Relaxed surfaces of ZrCu2Zn3 (P6/mmm)

Miller indices refer to the conventional cell with roughly a = 4.9 Å, c = 4.1 Å. A slab's termination, or an adsorbate's site, needn't be the most stable one. Unless it was free, the lattice is the bulk crystal's, which may come from another functional.

A (11-20) slab (10 Cu, 15 Zn and 5 Zr atoms), relaxed in r2SCAN with the first 12 atoms held:
30
Lattice="4.1012 0 0 0 8.572 0 0 0 26.1353" pbc="T T F"
Zn 2.051 2.143 11.212
Zn 2.051 6.429 11.212
Zr 0 0 12.449
Cu 0 2.857 12.449
Zn 2.051 4.286 12.449
Cu 0 5.715 12.449
Zn 2.051 2.143 13.686
Zn 2.051 6.429 13.686
Zn 2.051 0 14.924
Cu 0 1.429 14.924
Zr 0 4.286 14.924
Cu 0 7.143 14.924
Zr 0 0 7.847
Cu 0 2.96 7.772
Zn 2.051 4.286 7.802
Cu 0 5.612 7.772
Zn 2.051 1.876 8.414
Zn 2.051 6.696 8.414
Cu 0 1.485 10.043
Cu 0 7.087 10.043
Zn 2.051 0 10.057
Zr 0 4.286 10.119
Zn 2.051 2.238 16.152
Zn 2.051 6.334 16.152
Zr 0 0 17.23
Cu 0 2.822 17.472
Zn 2.051 4.286 17.534
Cu 0 5.75 17.472
Zn 2.051 1.466 18.536
Zn 2.051 7.106 18.536

A (11-20) slab (20 Cu, 30 Zn and 10 Zr atoms), relaxed in r2SCAN with the first 16 atoms held:
60
Lattice="8.2025 0 0 0 8.572 0 0 0 27.3726" pbc="T T F"
Zn 2.051 2.143 12.449
Zn 6.152 2.143 12.449
Zn 2.051 6.429 12.449
Zn 6.152 6.429 12.449
Zn 2.051 0 13.686
Zn 6.152 0 13.686
Cu 0 1.429 13.686
Cu 4.101 1.429 13.686
Zr 0 4.286 13.686
Zr 4.101 4.286 13.686
Cu 0 7.143 13.686
Cu 4.101 7.143 13.686
Zn 2.051 2.143 14.924
Zn 6.152 2.143 14.924
Zn 2.051 6.429 14.924
Zn 6.152 6.429 14.924
Zn 6.152 2.689 7.646
Zn 6.152 5.883 7.646
Zn 6.152 0 8.492
Cu 4.111 1.364 8.837
Cu 8.193 1.364 8.837
Cu 4.111 7.208 8.837
Cu 8.193 7.208 8.837
Zr 4.215 4.286 8.989
Zr 8.089 4.286 8.989
Zn 2.051 0 9.061
Zn 2.051 2.441 9.565
Zn 2.051 6.131 9.565
Zn 6.152 2.059 10.019
Zn 6.152 6.513 10.019
Zn 6.152 4.286 11.23
Zr 4.263 0 11.277
Zr 8.041 0 11.277
Cu 0.03 2.819 11.259
Cu 4.072 2.819 11.259
Zn 2.051 4.286 11.251
Cu 0.03 5.753 11.259
Cu 4.072 5.753 11.259
Zr 0.161 0 16.096
Zr 3.94 0 16.096
Cu 4.131 2.819 16.114
Cu 8.173 2.819 16.114
Zn 2.051 4.286 16.143
Zn 6.152 4.286 16.122
Cu 4.131 5.753 16.114
Cu 8.173 5.753 16.114
Zn 2.051 2.059 17.353
Zn 2.051 6.513 17.353
Zn 6.152 2.441 17.808
Zn 6.152 6.131 17.808
Zn 6.152 0 18.312
Zr 0.114 4.286 18.383
Zr 3.987 4.286 18.383
Cu 0.01 1.364 18.535
Cu 4.092 1.364 18.535
Cu 0.01 7.208 18.535
Cu 4.092 7.208 18.535
Zn 2.051 0 18.881
Zn 2.051 2.689 19.726
Zn 2.051 5.883 19.726

A (11-21) slab (20 Cu, 30 Zn and 10 Zr atoms), relaxed in r2SCAN:
60
Lattice="8.572 0 0 0 9.5799 0 0 0 25.5937" pbc="T T F"
Zn 0 0.464 7.724
Zn 2.213 1.135 8.344
Zn 6.359 1.135 8.344
Zn 2.864 6.039 8.567
Zn 5.708 6.039 8.567
Cu 1.505 8.326 8.594
Cu 7.067 8.326 8.594
Cu 2.891 3.602 8.682
Cu 5.681 3.602 8.682
Zr 0 3.186 8.846
Zr 4.286 8.494 8.773
Zn 0 6.466 9.301
Zn 4.286 1.746 9.578
Cu 1.411 4.811 10.551
Cu 7.161 4.811 10.551
Cu 2.824 0.022 10.717
Cu 5.748 0.022 10.717
Zn 2.112 2.344 10.666
Zn 6.46 2.344 10.666
Zn 2.03 7.19 10.677
Zn 6.542 7.19 10.677
Zr 0 0.01 10.8
Zr 4.286 4.652 10.814
Zn 4.286 7.793 11.681
Zn 0 3.053 11.753
Cu 1.458 1.28 12.841
Cu 7.114 1.28 12.841
Zr 4.286 1.351 12.766
Zn 2.143 3.673 12.797
Zn 6.429 3.673 12.797
Zr 0 5.996 12.828
Cu 2.828 6.067 12.753
Cu 5.744 6.067 12.753
Zn 2.143 8.463 12.797
Zn 6.429 8.463 12.797
Zn 4.286 4.294 13.84
Zn 0 9.134 13.913
Zr 0 2.694 14.78
Zr 4.286 7.337 14.793
Zn 2.256 0.156 14.916
Zn 6.316 0.156 14.916
Zn 2.174 5.003 14.928
Zn 6.398 5.003 14.928
Cu 1.462 7.325 14.877
Cu 7.11 7.325 14.877
Cu 2.875 2.536 15.043
Cu 5.697 2.536 15.043
Zn 0 5.601 16.016
Zn 4.286 0.881 16.293
Zr 4.286 4.161 16.747
Zr 0 8.433 16.82
Cu 1.395 3.745 16.912
Cu 7.177 3.745 16.912
Zn 1.422 1.307 17.026
Zn 7.15 1.307 17.026
Cu 2.781 8.601 17
Cu 5.791 8.601 17
Zn 2.073 6.211 17.25
Zn 6.499 6.211 17.25
Zn 4.286 6.883 17.87

A (10-10) slab (8 Cu, 12 Zn and 4 Zr atoms), relaxed in r2SCAN with the first 12 atoms held:
24
Lattice="4.1012 0 0 0 4.949 0 0 0 30.7153" pbc="T T F"
Cu 0 2.475 11.786
Zn 2.051 1.237 12.5
Zn 2.051 3.712 12.5
Cu 0 0 13.215
Zn 2.051 0 14.643
Zr 0 2.475 14.643
Cu 0 0 16.072
Zn 2.051 1.237 16.786
Zn 2.051 3.712 16.786
Cu 0 2.475 17.501
Zr 0 0 18.929
Zn 2.051 2.475 18.929
Cu 0 0 7.803
Zn 2.051 1.219 8.163
Zn 2.051 3.73 8.163
Cu 0 2.475 8.844
Zn 2.051 2.475 10.33
Zr 0 0 10.431
Cu 0 2.475 20.278
Zn 2.051 1.237 21.107
Zn 2.051 3.712 21.107
Cu 0 0 21.796
Zr 0 2.475 22.937
Zn 2.051 0 23.36

A (0001) slab (8 Cu, 12 Zn and 4 Zr atoms), relaxed in r2SCAN with the first 12 atoms held:
24
Lattice="4.949 0 0 -2.4745 4.286 0 0 0 29.3543" pbc="T T F"
Zn 2.475 0 11.601
Zn -1.237 2.143 11.601
Zn 1.237 2.143 11.601
Zr 0 0 13.652
Cu 2.475 1.429 13.652
Cu 0 2.857 13.652
Zn 2.475 0 15.702
Zn -1.237 2.143 15.702
Zn 1.237 2.143 15.702
Zr 0 0 17.753
Cu 2.475 1.429 17.753
Cu 0 2.857 17.753
Zn 2.475 0 7.409
Zn -1.237 2.143 7.409
Zn 1.237 2.143 7.409
Cu 2.475 1.429 9.511
Cu 0 2.857 9.511
Zr 0 0 9.751
Zn 2.475 0 19.802
Zn -1.237 2.143 19.802
Zn 1.237 2.143 19.802
Zr 0 0 21.554
Cu 2.475 1.429 21.895
Cu 0 2.857 21.895

A (21-30) slab (28 Cu, 42 Zn and 14 Zr atoms), relaxed in r2SCAN with the first 32 atoms held:
84
Lattice="4.1012 0 0 0 26.1879 0 0 0 26.3397" pbc="T T F"
Cu 0 6.547 11.28
Cu 0 19.641 11.28
Zn 2.051 5.144 11.55
Zn 2.051 11.691 11.55
Zn 2.051 18.238 11.55
Zn 2.051 24.785 11.55
Cu 0 3.741 11.82
Cu 0 16.835 11.82
Zr 0 0.935 12.36
Zn 2.051 7.482 12.36
Zr 0 14.029 12.36
Zn 2.051 20.576 12.36
Cu 0 11.223 12.9
Cu 0 24.317 12.9
Zn 2.051 3.273 13.17
Zn 2.051 9.82 13.17
Zn 2.051 16.367 13.17
Zn 2.051 22.914 13.17
Cu 0 8.418 13.44
Cu 0 21.511 13.44
Zr 0 5.612 13.98
Zn 2.051 12.159 13.98
Zr 0 18.706 13.98
Zn 2.051 25.253 13.98
Cu 0 2.806 14.52
Cu 0 15.9 14.52
Zn 2.051 1.403 14.79
Zn 2.051 7.95 14.79
Zn 2.051 14.497 14.79
Zn 2.051 21.044 14.79
Cu 0 0 15.06
Cu 0 13.094 15.06
Zn 2.051 5.886 7.711
Zr 0 0.273 7.843
Zn 2.051 2.505 8.122
Zn 2.051 8.757 8.167
Cu 0 10.063 8.295
Zn 2.051 15.949 8.333
Cu 0 23.427 8.328
Cu 0 7.357 8.528
Zn 2.051 22.122 8.645
Zn 2.051 24.649 8.623
Cu 0 20.782 8.811
Zn 2.051 11.104 9.08
Zr 0 4.615 9.236
Zr 0 17.773 9.345
Cu 0 14.963 9.587
Zn 2.051 19.754 9.553
Cu 0 1.959 9.764
Zn 2.051 7.057 9.935
Zn 2.051 13.56 9.948
Zn 2.051 0.528 9.984
Cu 0 12.132 10.108
Cu 0 25.253 10.24
Zn 2.051 2.856 10.701
Zr 0 9.299 10.793
Zn 2.051 15.837 10.799
Zr 0 22.494 10.863
Zr 0 10.256 15.484
Zn 2.051 3.774 15.587
Zr 0 23.423 15.553
Zn 2.051 16.784 15.668
Cu 0 20.647 16.077
Cu 0 7.442 16.223
Zn 2.051 19.151 16.307
Zn 2.051 6.026 16.42
Zn 2.051 25.646 16.419
Cu 0 17.714 16.599
Cu 0 4.614 16.758
Zn 2.051 13.077 16.777
Zr 0 15.041 17.04
Zr 0 1.8 17.062
Zn 2.051 8.451 17.244
Cu 0 12.116 17.533
Zn 2.051 21.266 17.61
Cu 0 25.243 17.812
Zn 2.051 10.871 17.869
Cu 0 9.532 17.959
Zn 2.051 23.748 17.954
Zn 2.051 3.497 18.068
Cu 0 22.441 18.091
Zn 2.051 17.359 18.187
Zr 0 19.479 18.476
Zn 2.051 0.614 18.622

A (21-31) slab (28 Cu, 42 Zn and 14 Zr atoms), relaxed in r2SCAN:
84
Lattice="9.5026 0 0 4.1924 12.1522 0 0 0 25.5467" pbc="T T F"
Zn 9.93 1.858 7.71
Cu 10.202 4.489 7.946
Cu 12.396 10.725 8.042
Zn 7.098 0.711 8.168
Zn 8.954 6.572 8.158
Zn 3.013 3.568 8.35
Zr 7.714 3.449 8.53
Zn 5.037 9.606 8.531
Zr 9.809 9.367 8.576
Zn 5.009 4.826 8.7
Zn 7.069 10.869 8.682
Cu 5.146 2.358 8.784
Cu 7.207 8.402 8.78
Cu 2.615 1.193 9.159
Cu 4.733 7.259 9.305
Zn 4.812 0 9.447
Zn 12.425 8.813 9.501
Zn 6.873 6.099 9.684
Zr 0.038 0.068 9.849
Zn 1.149 3.047 9.846
Zr 11.572 6.081 9.865
Cu 9.021 4.982 10.332
Cu 11.103 11.053 10.275
Zn 8.763 7.444 10.529
Zn 6.571 1.337 10.564
Cu 6.408 3.859 10.82
Cu 8.535 9.969 10.802
Zn 6.961 11.801 11.101
Zn 8.607 2.653 11.219
Zn 4.851 5.7 11.193
Zr 3.872 2.648 11.318
Zr 6.022 8.697 11.331
Zn 10.734 8.787 11.324
Cu 1.295 1.584 11.827
Cu 3.409 7.658 11.798
Zn 12.758 10.119 11.862
Zn 10.462 4.059 12.119
Cu 8.201 0.423 12.302
Cu 10.275 6.51 12.345
Zn 6.684 2.356 12.773
Zn 2.96 5.39 12.755
Zr 7.701 5.421 12.752
Zn 8.781 8.432 12.773
Zr 9.86 11.444 12.795
Zn 5.099 11.475 12.792
Cu 5.168 4.29 13.244
Cu 7.286 10.355 13.202
Zn 2.907 0.653 13.427
Cu 2.572 3.128 13.719
Zn 4.803 6.746 13.685
Cu 4.65 9.207 13.749
Zr 9.497 2.065 14.228
Zn 6.827 8.078 14.223
Zr 11.539 8.168 14.216
Zn 4.762 2.06 14.328
Zn 10.601 5.063 14.446
Zn 12.71 11.165 14.354
Cu 6.961 0.854 14.727
Cu 9.027 6.896 14.744
Zn 6.797 3.376 14.983
Zn 8.799 9.421 15.018
Cu 8.54 11.883 15.215
Cu 6.459 5.812 15.271
Zn 2.717 1.666 15.701
Zr 3.829 4.644 15.697
Zr 5.989 10.784 15.681
Zn 10.688 10.766 15.863
Zn 5.136 8.051 16.046
Zn 8.557 4.713 16.1
Cu 3.326 9.605 16.242
Cu 1.252 3.52 16.387
Cu 8.223 2.354 16.762
Cu 10.354 8.463 16.767
Zn 12.552 12.039 16.846
Zn 10.493 5.996 16.865
Zr 5.655 1.264 17.017
Zn 3.021 7.259 17.016
Zr 7.752 7.498 16.971
Zn 0.853 1.145 17.196
Zn 6.27 4.002 17.379
Zn 8.607 10.293 17.389
Cu 5.166 6.14 17.505
Cu 3.167 0.224 17.601
Zn 3.439 2.855 17.837
